Relaxed crystal structures

Sr2Rh2Si (C2/c), relaxed in r2SCAN:
{"group": "C2/c", "cell": {"a": 10.434, "b": 5.988, "c": 7.383, "beta": 100.96}, "sites": [["Sr", "8f", 0.1487, 0.1233, 0.1441], ["Rh", "8f", 0.1198, 0.3775, 0.51], ["Si", "4e", 0, 0.5712, 0.25]]}

Sr2Rh2Cu (Immm), relaxed in r2SCAN:
{"group": "Immm", "cell": {"a": 4.464, "b": 5.271, "c": 9.416}, "sites": [["Sr", "4i", 0, 0, 0.306], ["Rh", "4g", 0, 0.2536, 0], ["Cu", "2b", 0, 0.5, 0.5]]}

Sr2NiRh (R3m), relaxed in r2SCAN:
{"group": "R3m", "cell": {"a": 4.188, "c": 24.305}, "sites": [["Sr", "3a", 0, 0, 0], ["Sr", "3a", 0, 0, 0.1622], ["Ni", "3a", 0, 0, 0.4143], ["Rh", "3a", 0, 0, 0.7479]]}

Sr2NiRh (Amm2), relaxed in r2SCAN:
{"group": "Amm2", "cell": {"a": 4.352, "b": 4.64, "c": 10.515}, "sites": [["Sr", "2a", 0, 0, 0.133], ["Sr", "2b", 0.5, 0, 0.8434], ["Ni", "2a", 0, 0, 0.4482], ["Rh", "2b", 0.5, 0, 0.526]]}

SrRh (R-3m), relaxed in r2SCAN:
{"group": "R-3m", "cell": {"a": 4.318, "c": 24.642}, "sites": [["Sr", "6c", 0, 0, 0.0819], ["Rh", "6c", 0, 0, 0.3332]]}

SrAcRh (Pmmn), relaxed in r2SCAN:
{"group": "Pmmn", "origin": 2, "cell": {"a": 4.437, "b": 5.869, "c": 8.475}, "sites": [["Sr", "2a", 0.25, 0.25, 0.125], ["Ac", "2a", 0.25, 0.25, 0.5968], ["Rh", "2b", 0.25, 0.75, 0.6413]]}

SrAcRh (Pnma), relaxed in r2SCAN:
{"group": "Pnma", "cell": {"a": 8.804, "b": 4.773, "c": 8.996}, "sites": [["Sr", "4c", 0.0283, 0.25, 0.6667], ["Ac", "4c", 0.1548, 0.25, 0.0739], ["Rh", "4c", 0.8006, 0.25, 0.1043]]}

SrRhPb (C2/m), relaxed in r2SCAN:
{"group": "C2/m", "cell": {"a": 12.533, "b": 4.593, "c": 5.715, "beta": 100.53}, "sites": [["Sr", "4i", 0.1245, 0, 0.3215], ["Rh", "4i", 0.2082, 0, 0.8786], ["Pb", "4i", 0.4057, 0, 0.1883]]}

SrRhPb (Pnma), relaxed in r2SCAN:
{"group": "Pnma", "cell": {"a": 7.685, "b": 4.696, "c": 8.272}, "sites": [["Sr", "4c", 0.0238, 0.25, 0.6822], ["Pb", "4c", 0.1602, 0.25, 0.0735], ["Rh", "4c", 0.793, 0.25, 0.1102]]}
